Relaxed structures from a DFT study of Hf(NMe2)4 adsorbed on Ir(111), with a quarter layer of O in fcc hollows (2×2)

They can include metastable forms and reference structures, such as a clean host or a free molecule. Learned potentials proposed many of the starting structures, and made any amorphous part.

A slab (C8H24HfIr64N4O4), relaxed in r2SCAN+rVV10 with the first 32 atoms held:
105
Lattice="10.8437 0 0 -5.4218 9.3909 0 0 0 32" pbc="T T F"
Ir 0 1.565 5
Ir 2.711 1.565 5
Ir 5.422 1.565 5
Ir 8.133 1.565 5
Ir -1.355 3.913 5
Ir 1.355 3.913 5
Ir 4.066 3.913 5
Ir 6.777 3.913 5
Ir -2.711 6.261 5
Ir 0 6.261 5
Ir 2.711 6.261 5
Ir 5.422 6.261 5
Ir -4.066 8.608 5
Ir -1.355 8.608 5
Ir 1.355 8.608 5
Ir 4.066 8.608 5
Ir 1.355 0.783 7.213
Ir 4.066 0.783 7.213
Ir 6.777 0.783 7.213
Ir 9.488 0.783 7.213
Ir 0 3.13 7.213
Ir 2.711 3.13 7.213
Ir 5.422 3.13 7.213
Ir 8.133 3.13 7.213
Ir -1.355 5.478 7.213
Ir 1.355 5.478 7.213
Ir 4.066 5.478 7.213
Ir 6.777 5.478 7.213
Ir -2.711 7.826 7.213
Ir 0 7.826 7.213
Ir 2.711 7.826 7.213
Ir 5.422 7.826 7.213
Ir 0.006 0 9.371
Ir 2.711 0 9.377
Ir 5.427 0.005 9.376
Ir 8.132 0.003 9.377
Ir -1.355 2.362 9.411
Ir 1.358 2.355 9.409
Ir 4.069 2.363 9.412
Ir 6.779 2.354 9.409
Ir -2.693 4.68 9.412
Ir -0.009 4.691 9.39
Ir 2.724 4.69 9.382
Ir 5.41 4.679 9.42
Ir -4.06 7.04 9.374
Ir -1.343 7.032 9.4
Ir 4.067 7.031 9.396
Ir 1.36 7.051 9.373
Ir 0.043 1.567 11.616
Ir 2.671 1.566 11.63
Ir 5.46 1.591 11.628
Ir 8.082 1.597 11.626
Ir 1.36 3.834 11.562
Ir 6.78 3.85 11.642
Ir -2.665 6.297 11.605
Ir -0.044 6.309 11.574
Ir 2.758 6.317 11.575
Ir 5.383 6.297 11.597
Ir -1.354 8.548 11.618
Ir 4.073 8.546 11.611
Ir -4.063 8.601 11.555
Ir 1.359 8.614 11.556
Ir -1.307 3.928 11.789
Ir 4.032 3.945 11.777
O 9.472 0.73 12.842
O 6.779 5.493 12.841
O 4.063 0.732 12.859
O 1.366 5.484 12.897
N -0.948 4.048 13.935
N 3.721 4.095 13.926
H 3.634 6.228 14.047
H -0.888 6.178 14.077
H 0.503 0.734 14.173
H -2.492 5.461 14.335
H 9.49 2.012 14.412
H 4.191 2.078 14.411
H 5.587 3.178 14.363
Hf 1.39 3.843 14.357
H 5.231 5.536 14.374
H 8.092 3.091 14.541
C -1.421 5.329 14.506
C 4.156 5.387 14.503
C 4.529 3.084 14.636
C -1.668 3.009 14.698
H 1.655 6.959 14.686
H 1.951 0.078 14.942
C 1.091 0.75 15.089
N 1.528 2.095 15.42
H -1.245 5.322 15.586
H 3.93 5.382 15.575
H 4.452 3.255 15.715
C 1.413 6.67 15.708
H -1.467 3.15 15.768
N 1.286 5.228 15.845
H 0.472 0.329 15.895
H 0.472 7.17 15.983
H 2.196 7.065 16.372
H 3.118 1.352 16.596
C 2.268 2.044 16.671
H 2.66 3.022 16.953
C 0.85 4.912 17.195
H 0.599 3.858 17.301
H 1.628 1.688 17.493
H -0.046 5.495 17.457
H 1.62 5.161 17.941

A slab (C8H24HfIr64N4O4), relaxed in r2SCAN+rVV10 with the first 32 atoms held:
105
Lattice="10.8437 0 0 -5.4218 9.3909 0 0 0 32" pbc="T T F"
Ir 0 1.565 5
Ir 2.711 1.565 5
Ir 5.422 1.565 5
Ir 8.133 1.565 5
Ir -1.355 3.913 5
Ir 1.355 3.913 5
Ir 4.066 3.913 5
Ir 6.777 3.913 5
Ir -2.711 6.261 5
Ir 0 6.261 5
Ir 2.711 6.261 5
Ir 5.422 6.261 5
Ir -4.066 8.608 5
Ir -1.355 8.608 5
Ir 1.355 8.608 5
Ir 4.066 8.608 5
Ir 1.355 0.783 7.213
Ir 4.066 0.783 7.213
Ir 6.777 0.783 7.213
Ir 9.488 0.783 7.213
Ir 0 3.13 7.213
Ir 2.711 3.13 7.213
Ir 5.422 3.13 7.213
Ir 8.133 3.13 7.213
Ir -1.355 5.478 7.213
Ir 1.355 5.478 7.213
Ir 4.066 5.478 7.213
Ir 6.777 5.478 7.213
Ir -2.711 7.826 7.213
Ir 0 7.826 7.213
Ir 2.711 7.826 7.213
Ir 5.422 7.826 7.213
Ir -1.342 2.345 9.384
Ir 6.771 2.332 9.422
Ir 4.062 2.355 9.368
Ir -2.695 4.683 9.371
Ir 0.022 4.681 9.422
Ir 2.709 4.691 9.403
Ir 5.422 4.684 9.376
Ir -1.36 7.046 9.398
Ir 1.361 7.038 9.372
Ir 4.084 7.042 9.386
Ir -4.06 7.054 9.404
Ir -5.401 9.382 9.403
Ir -2.722 9.383 9.383
Ir 0.006 9.381 9.368
Ir 2.718 9.383 9.38
Ir 1.361 2.344 9.45
Ir 1.353 8.609 11.549
Ir 0.029 1.559 11.643
Ir 2.671 1.564 11.583
Ir 5.455 1.579 11.602
Ir 8.079 1.588 11.638
Ir 6.785 3.839 11.628
Ir -1.347 3.889 11.567
Ir 4.08 3.895 11.557
Ir -2.661 6.234 11.595
Ir -0.097 6.32 11.613
Ir 2.804 6.326 11.599
Ir 5.367 6.274 11.607
Ir -1.341 8.558 11.575
Ir 4.07 8.554 11.613
Ir -4.022 8.557 11.742
Ir 1.376 3.784 11.889
O 1.35 5.629 12.758
O 9.447 0.764 12.878
O 6.763 5.442 12.854
O 3.966 0.745 12.958
N -3.829 8.523 13.889
N 1.614 3.379 14.013
H 3.722 3.718 14.104
H -1.769 7.966 14.084
H 5.571 7.005 14.216
H -0.477 3.454 14.328
H 2.732 5.177 14.338
H 4.926 8.657 14.256
Hf 2.268 1.225 14.422
H -2.915 6.645 14.354
C 2.791 4.107 14.543
C -2.744 7.716 14.5
C 5.775 8.035 14.524
H 0.36 4.992 14.598
H -0.181 9.355 14.626
C 0.432 3.91 14.722
H -0.771 1.497 15.002
H 5.982 1.479 15.135
C 5.244 0.711 15.417
N 3.926 1.291 15.636
H 2.836 3.976 15.627
H -2.732 7.914 15.581
H 5.899 8.049 15.61
H 0.52 3.678 15.787
C -0.424 1.259 16.008
N 1.019 1.08 16.062
H 5.605 0.232 16.338
H 9.899 0.341 16.315
H -0.758 2.058 16.686
H 4.692 2.971 16.671
C 3.994 2.133 16.818
H 3.018 2.542 17.08
H 2.421 0.282 17.418
C 1.364 0.531 17.361
H -4.635 9.007 17.567
H 4.357 1.565 17.688
H 1.127 1.236 18.173

A slab (C8H24HfIr64N4O4), relaxed in rev-vdW-DF2 with the first 32 atoms held:
105
Lattice="10.9141 0 0 -5.4571 9.4519 0 0 0 32.208" pbc="T T F"
Ir 0 1.575 5.032
Ir 2.729 1.575 5.032
Ir 5.457 1.575 5.032
Ir 8.186 1.575 5.032
Ir -1.364 3.938 5.032
Ir 1.364 3.938 5.032
Ir 4.092 3.938 5.032
Ir 6.821 3.938 5.032
Ir -2.729 6.302 5.032
Ir 0 6.302 5.032
Ir 2.729 6.302 5.032
Ir 5.457 6.302 5.032
Ir -4.092 8.664 5.032
Ir -1.364 8.664 5.032
Ir 1.364 8.664 5.032
Ir 4.092 8.664 5.032
Ir 1.364 0.788 7.26
Ir 4.092 0.788 7.26
Ir 6.821 0.788 7.26
Ir 9.55 0.788 7.26
Ir 0 3.15 7.26
Ir 2.729 3.15 7.26
Ir 5.457 3.15 7.26
Ir 8.186 3.15 7.26
Ir -1.364 5.514 7.26
Ir 1.364 5.514 7.26
Ir 4.092 5.514 7.26
Ir 6.821 5.514 7.26
Ir -2.729 7.877 7.26
Ir 0 7.877 7.26
Ir 2.729 7.877 7.26
Ir 5.457 7.877 7.26
Ir 0.004 0.001 9.432
Ir 2.729 0.001 9.438
Ir 5.46 0.006 9.438
Ir 8.185 0.004 9.438
Ir 2.741 4.721 9.444
Ir -4.087 7.085 9.434
Ir 1.368 7.096 9.434
Ir -1.364 2.379 9.472
Ir 1.367 2.37 9.475
Ir 4.094 2.38 9.474
Ir 6.823 2.369 9.475
Ir -2.711 4.711 9.474
Ir -0.011 4.721 9.453
Ir 5.444 4.709 9.482
Ir -1.353 7.078 9.468
Ir 4.093 7.078 9.463
Ir 1.368 3.864 11.636
Ir -0.039 6.347 11.647
Ir 2.771 6.357 11.647
Ir -4.09 8.658 11.628
Ir 1.367 8.669 11.629
Ir 0.039 1.575 11.687
Ir 2.691 1.575 11.703
Ir 5.493 1.599 11.698
Ir 8.139 1.604 11.696
Ir 6.824 3.88 11.715
Ir -2.689 6.336 11.676
Ir 5.426 6.336 11.667
Ir -1.364 8.608 11.691
Ir 4.099 8.606 11.684
Ir -1.315 3.952 11.866
Ir 4.058 3.971 11.853
O 9.532 0.733 12.934
O 6.825 5.526 12.936
O 4.09 0.737 12.951
O 1.376 5.517 12.993
N -0.956 4.065 14.032
N 3.75 4.119 14.02
H 3.656 6.262 14.132
H 0.519 0.759 14.248
H -0.893 6.206 14.163
Hf 1.403 3.854 14.449
H -2.507 5.486 14.433
H 9.536 2.018 14.504
H 4.229 2.091 14.503
H 5.631 3.204 14.454
H 5.266 5.569 14.468
H 8.139 3.117 14.646
C -1.427 5.352 14.601
C 4.183 5.418 14.595
C 4.565 3.106 14.729
C -1.683 3.025 14.796
H 1.665 6.985 14.802
H 1.945 0.066 15.054
C 1.091 0.762 15.183
N 1.554 2.1 15.525
H -1.249 5.349 15.689
H 3.955 5.415 15.676
H 4.489 3.279 15.817
C 1.423 6.684 15.829
H -1.474 3.161 15.874
H 0.44 0.352 15.983
N 1.295 5.238 15.955
H 0.477 7.187 16.113
H 2.213 7.076 16.501
H 3.148 1.318 16.685
C 2.302 2.027 16.775
H 2.712 3.003 17.069
C 0.875 4.905 17.311
H 0.631 3.841 17.412
H 1.658 1.665 17.602
H -0.03 5.483 17.588
H 1.656 5.159 18.056

A slab (C8H24HfIr64N4O4), relaxed in vdW-DF2 with the first 32 atoms held:
105
Lattice="11.2731 0 0 -5.6365 9.7628 0 0 0 33.2672" pbc="T T F"
Ir 0 1.627 5.198
Ir 2.818 1.627 5.198
Ir 5.637 1.627 5.198
Ir 8.455 1.627 5.198
Ir -1.409 4.068 5.198
Ir 1.409 4.068 5.198
Ir 4.227 4.068 5.198
Ir 7.045 4.068 5.198
Ir -2.818 6.509 5.198
Ir 0 6.509 5.198
Ir 2.818 6.509 5.198
Ir 5.637 6.509 5.198
Ir -4.227 8.949 5.198
Ir -1.409 8.949 5.198
Ir 1.409 8.949 5.198
Ir 4.227 8.949 5.198
Ir 1.409 0.814 7.499
Ir 4.227 0.814 7.499
Ir 7.045 0.814 7.499
Ir 9.864 0.814 7.499
Ir 0 3.254 7.499
Ir 2.818 3.254 7.499
Ir 5.637 3.254 7.499
Ir 8.455 3.254 7.499
Ir -1.409 5.695 7.499
Ir 1.409 5.695 7.499
Ir 4.227 5.695 7.499
Ir 7.045 5.695 7.499
Ir -2.818 8.136 7.499
Ir 0 8.136 7.499
Ir 2.818 8.136 7.499
Ir 5.637 8.136 7.499
Ir 0.006 0.001 9.731
Ir 2.817 0.003 9.736
Ir 5.641 0.006 9.736
Ir 8.453 0.007 9.739
Ir -4.224 7.316 9.735
Ir 1.41 7.326 9.736
Ir -1.41 2.459 9.777
Ir 1.409 2.454 9.768
Ir 4.229 2.459 9.776
Ir 7.044 2.454 9.773
Ir -2.799 4.865 9.777
Ir -0.008 4.876 9.766
Ir 2.829 4.873 9.754
Ir 5.621 4.865 9.787
Ir -1.399 7.309 9.762
Ir 4.222 7.31 9.759
Ir 1.413 3.935 12.048
Ir -0.084 6.576 12.048
Ir 2.898 6.58 12.047
Ir -4.224 8.933 11.996
Ir 1.413 8.95 12
Ir 0.076 1.635 12.074
Ir 2.745 1.635 12.085
Ir 5.709 1.672 12.102
Ir 8.365 1.678 12.098
Ir 7.045 3.964 12.119
Ir -2.733 6.563 12.075
Ir 5.553 6.566 12.064
Ir -1.406 8.849 12.1
Ir 4.231 8.847 12.094
Ir -1.349 4.082 12.3
Ir 4.179 4.099 12.29
O 7.046 5.717 13.245
O 4.223 0.768 13.276
O 9.852 0.769 13.259
O 1.414 5.708 13.339
N 3.836 4.246 14.547
N -0.998 4.205 14.559
H -1.065 6.351 14.731
H 3.953 6.39 14.691
H 0.608 1.077 14.798
H 9.892 2.126 14.943
H -2.636 5.55 14.944
H 4.152 2.166 14.974
H 5.629 3.151 14.995
Hf 1.416 4.192 14.968
H 5.488 5.56 14.992
H 8.481 3.174 15.14
C -1.564 5.474 15.14
C 4.406 5.508 15.136
H 1.881 7.323 15.117
C 4.562 3.132 15.244
C -1.708 3.099 15.285
H 1.965 0.42 15.717
C 1.096 1.094 15.769
N 1.511 2.462 16.138
C 1.563 7.138 16.141
H -1.418 5.464 16.226
H 4.199 5.518 16.213
H 4.473 3.269 16.327
H 0.637 7.705 16.315
H -1.5 3.186 16.359
N 1.346 5.697 16.387
H 0.394 0.683 16.51
H 2.33 7.54 16.818
H 2.981 1.685 17.469
C 2.16 2.416 17.464
H 2.577 3.384 17.743
C 0.878 5.502 17.774
H 0.566 4.474 17.95
H 0.017 6.152 17.982
H 1.446 2.113 18.244
H 1.663 5.756 18.502
